Relaxed structures: I-42d CuGaSe2(110) on P-4m2 Si3Ge(112) [diamond structure (110)]

2 cells of CuGaSe2(110) on 2 of Si3Ge(112), with [1-10] along [11-1]; the film is strained by −0.9% and −2.0% in the plane and +1.1% along its normal. The learned potential PET-MAD placed the film on the substrate, for up to three pairs of terminations. DFT then relaxed up to 6 Å on each side of the interface, with the rest of the substrate held and the rest of the film rigid, and the same atoms of each slab alone.

The interface (24 Cu, 24 Ga, 24 Ge, 8 H, 48 Se and 72 Si atoms), relaxed in r2SCAN+rVV10:
200
Lattice="0 7.7543 0 -10.9406 0 0 0 0 60.48" pbc="T T F"
H -7.36 1.839 6.829
H -1.89 1.839 6.829
H -10.412 3.796 6.815
H -4.942 3.796 6.815
H -7.316 5.804 6.799
H -1.846 5.804 6.799
H -10.456 7.722 6.842
H -4.986 7.722 6.842
Si -9.533 3.798 8.023
Si -4.063 3.798 8.023
Ge -8.224 5.775 8.039
Ge -2.754 5.775 8.039
Si -8.218 1.865 8.056
Si -2.747 1.865 8.056
Si -9.588 7.719 8.058
Si -4.117 7.719 8.058
Si -6.826 1.853 9.943
Si -1.355 1.853 9.943
Ge -10.935 3.818 9.951
Ge -5.465 3.818 9.951
Si -6.844 5.774 9.978
Si -1.374 5.774 9.978
Si -5.474 7.686 9.97
Si -0.004 7.686 9.97
Ge -8.206 1.874 11.894
Ge -2.736 1.874 11.894
Si -9.575 3.836 11.918
Si -4.104 3.836 11.918
Si -8.204 5.747 11.899
Si -2.733 5.747 11.899
Si -9.567 7.663 11.875
Si -4.096 7.663 11.875
Si -5.47 3.805 13.831
Si 0 3.805 13.831
Si -6.838 5.724 13.812
Si -1.368 5.724 13.812
Ge -5.47 7.682 13.831
Ge 0 7.682 13.831
Si -6.838 1.885 13.85
Si -1.368 1.885 13.85
Si -8.205 1.875 15.77
Si -2.735 1.875 15.77
Si -9.573 3.794 15.75
Si -4.103 3.794 15.75
Ge -8.205 5.752 15.77
Ge -2.735 5.752 15.77
Si -9.573 7.71 15.789
Si -4.103 7.71 15.789
Si -6.838 1.865 17.689
Si -1.368 1.865 17.689
Ge -5.47 3.823 17.708
Ge 0 3.823 17.708
Si -6.838 5.781 17.727
Si -1.368 5.781 17.727
Si -5.47 7.7 17.708
Si 0 7.7 17.708
Ge -8.205 1.893 19.647
Ge -2.735 1.893 19.647
Si -8.205 5.77 19.647
Si -2.735 5.77 19.647
Si -9.573 7.69 19.628
Si -4.103 7.69 19.628
Si -9.573 3.851 19.666
Si -4.103 3.851 19.666
Si -6.838 1.922 21.605
Si -1.368 1.922 21.605
Si -5.47 3.841 21.585
Si 0 3.841 21.585
Si -6.838 5.76 21.566
Si -1.368 5.76 21.566
Ge -5.47 7.718 21.585
Ge 0 7.718 21.585
Si -8.205 1.911 23.524
Si -2.735 1.911 23.524
Si -9.573 3.831 23.505
Si -4.103 3.831 23.505
Ge -8.205 5.789 23.524
Ge -2.735 5.789 23.524
Si -9.573 7.746 23.543
Si -4.103 7.746 23.543
Si -6.84 1.89 25.457
Si -1.372 1.883 25.452
Ge -5.466 3.843 25.456
Ge -0.004 3.842 25.453
Si -6.836 5.797 25.489
Si -1.365 5.806 25.494
Si -10.937 7.724 25.458
Si -5.474 7.722 25.454
Ge -8.222 1.883 27.426
Ge -2.743 1.92 27.418
Si -9.557 3.867 27.392
Si -4.13 3.863 27.424
Si -8.217 5.802 27.41
Si -2.752 5.769 27.418
Si -9.612 7.693 27.394
Si -4.093 7.704 27.357
Si -1.259 1.852 29.29
Si -6.697 1.986 29.275
Si -10.934 3.84 29.299
Si -6.768 5.702 29.273
Si -1.263 5.828 29.262
Ge -5.457 7.698 29.312
Si -5.328 3.872 29.436
Ge -10.778 7.717 29.468
Ga -3.952 0.04 31.198
Cu -3.961 3.801 31.204
Ga -9.46 3.924 31.181
Se -7.981 1.89 31.322
Se -2.447 1.941 31.34
Se -2.517 5.743 31.33
Se -7.91 5.78 31.345
Cu -9.354 7.67 31.279
Se -10.597 0.012 33.318
Ga -6.483 1.915 33.309
Cu -1.078 1.92 33.289
Se -10.588 3.818 33.339
Se -5.118 3.883 33.312
Cu -6.535 5.789 33.295
Ga -1.008 5.785 33.312
Se -5.121 7.699 33.336
Se -7.862 1.938 35.303
Se -2.392 1.893 35.292
Ga -3.785 3.849 35.317
Cu -9.259 3.858 35.319
Se -7.86 5.772 35.289
Se -2.393 5.816 35.303
Ga -9.257 7.728 35.318
Cu -3.795 7.735 35.316
Cu -6.542 1.915 37.307
Ga -1.056 1.917 37.305
Se -5.135 3.835 37.317
Se -10.602 3.873 37.293
Ga -6.527 5.795 37.305
Cu -1.071 5.792 37.307
Se -10.606 7.712 37.317
Se -5.131 7.751 37.293
Se -7.87 1.896 39.293
Se -2.397 1.935 39.318
Ga -9.261 3.856 39.306
Cu -3.807 3.856 39.302
Se -7.867 5.812 39.318
Se -2.4 5.773 39.293
Cu -9.277 7.733 39.302
Ga -3.791 7.733 39.306
Ga -6.527 1.917 41.305
Cu -1.071 1.915 41.306
Se -10.606 3.835 41.317
Se -5.131 3.873 41.293
Cu -6.542 5.792 41.306
Ga -1.056 5.795 41.305
Se -5.135 7.712 41.317
Se -10.602 7.751 41.293
Se -7.867 1.935 43.318
Se -2.4 1.896 43.293
Cu -9.277 3.856 43.302
Ga -3.791 3.856 43.306
Se -7.87 5.773 43.293
Se -2.397 5.812 43.318
Ga -9.261 7.733 43.306
Cu -3.807 7.733 43.302
Cu -6.542 1.915 45.306
Ga -1.056 1.917 45.304
Se -5.135 3.835 45.316
Se -10.602 3.873 45.292
Ga -6.527 5.795 45.304
Cu -1.071 5.792 45.306
Se -10.606 7.712 45.316
Se -5.131 7.751 45.292
Se -7.87 1.896 47.292
Se -2.397 1.935 47.317
Ga -9.261 3.856 47.306
Cu -3.807 3.856 47.301
Se -7.867 5.812 47.317
Se -2.4 5.773 47.292
Cu -9.277 7.733 47.301
Ga -3.791 7.733 47.306
Ga -6.539 1.945 49.3
Cu -1.062 1.909 49.304
Se -10.616 3.855 49.335
Se -5.108 3.87 49.288
Cu -6.533 5.786 49.304
Ga -1.069 5.822 49.3
Se -10.579 7.747 49.288
Se -5.146 7.732 49.335
Se -2.426 1.806 51.273
Se -7.927 1.985 51.265
Ga -3.727 3.819 51.296
Se -7.897 5.683 51.273
Se -2.457 5.862 51.265
Ga -9.197 7.696 51.296
Cu -9.555 3.832 51.52
Cu -4.085 7.71 51.52
Cu -6.095 1.844 52.696
Ga -0.557 2.053 52.737
Cu -0.624 5.721 52.696
Ga -6.028 5.93 52.737
Se -5.001 3.862 53.321
Se -10.472 7.739 53.321
Se -5.07 0.026 53.692
Se -10.54 3.903 53.692

The strained slab of I-42d CuGaSe2(110) alone (24 Cu, 24 Ga and 48 Se atoms), relaxed in r2SCAN+rVV10:
96
Lattice="0 7.7543 0 -10.9406 0 0 0 0 35.84" pbc="T T F"
Se -2.337 1.963 6.533
Se -7.808 5.84 6.533
Se -7.759 1.917 6.896
Se -2.288 5.795 6.896
Ga -3.3 0.115 7.494
Cu -3.357 3.774 7.523
Ga -8.771 3.992 7.494
Cu -8.827 7.651 7.524
Cu -1.339 1.881 8.691
Cu -6.809 5.758 8.691
Ga -6.471 1.873 8.921
Ga -1 5.75 8.921
Se -10.659 0.043 8.957
Se -10.637 3.73 8.959
Se -5.189 3.92 8.957
Se -5.167 7.607 8.958
Ga -9.267 0.003 10.93
Se -7.839 1.932 10.939
Se -2.406 1.909 10.884
Cu -9.262 3.842 10.92
Ga -3.797 3.88 10.93
Se -7.876 5.786 10.884
Se -2.369 5.809 10.939
Cu -3.792 7.719 10.92
Cu -6.54 1.909 12.922
Ga -1.055 1.911 12.921
Se -5.134 3.829 12.933
Se -10.6 3.867 12.909
Ga -6.525 5.789 12.921
Cu -1.07 5.786 12.922
Se -10.604 7.706 12.933
Se -5.13 7.745 12.909
Se -7.868 1.89 14.909
Se -2.395 1.929 14.934
Ga -9.259 3.85 14.922
Cu -3.805 3.849 14.918
Se -7.865 5.806 14.934
Se -2.398 5.767 14.909
Cu -9.276 7.727 14.918
Ga -3.789 7.727 14.922
Ga -6.525 1.911 16.921
Cu -1.07 1.909 16.922
Se -10.604 3.829 16.933
Se -5.13 3.867 16.909
Cu -6.54 5.786 16.922
Ga -1.055 5.789 16.921
Se -10.6 7.745 16.909
Se -5.134 7.706 16.933
Se -7.865 1.929 18.934
Se -2.398 1.89 18.909
Cu -9.276 3.849 18.918
Ga -3.789 3.85 18.922
Se -7.868 5.767 18.909
Se -2.395 5.806 18.934
Ga -9.259 7.727 18.922
Cu -3.805 7.727 18.918
Cu -6.54 1.909 20.922
Ga -1.055 1.911 20.92
Se -5.134 3.829 20.932
Se -10.6 3.867 20.908
Ga -6.525 5.789 20.92
Cu -1.07 5.786 20.922
Se -10.604 7.706 20.932
Se -5.13 7.745 20.908
Se -7.868 1.89 22.908
Se -2.395 1.929 22.933
Ga -9.259 3.85 22.922
Cu -3.805 3.849 22.917
Se -7.865 5.806 22.933
Se -2.398 5.767 22.908
Cu -9.276 7.727 22.917
Ga -3.789 7.727 22.922
Ga -6.537 1.939 24.915
Cu -1.061 1.903 24.92
Se -5.107 3.864 24.904
Cu -6.531 5.78 24.92
Ga -1.067 5.816 24.915
Se -10.577 7.742 24.904
Se -10.614 3.849 24.951
Se -5.144 7.726 24.951
Se -2.425 1.8 26.889
Se -7.925 1.979 26.881
Ga -3.726 3.813 26.912
Se -7.895 5.677 26.889
Se -2.455 5.856 26.881
Ga -9.196 7.69 26.912
Cu -9.554 3.826 27.136
Cu -4.083 7.704 27.136
Cu -6.093 1.838 28.311
Cu -0.623 5.715 28.311
Ga -0.556 2.047 28.353
Ga -6.026 5.924 28.353
Se -5 3.856 28.937
Se -10.47 7.733 28.937
Se -5.068 0.02 29.308
Se -10.538 3.897 29.308
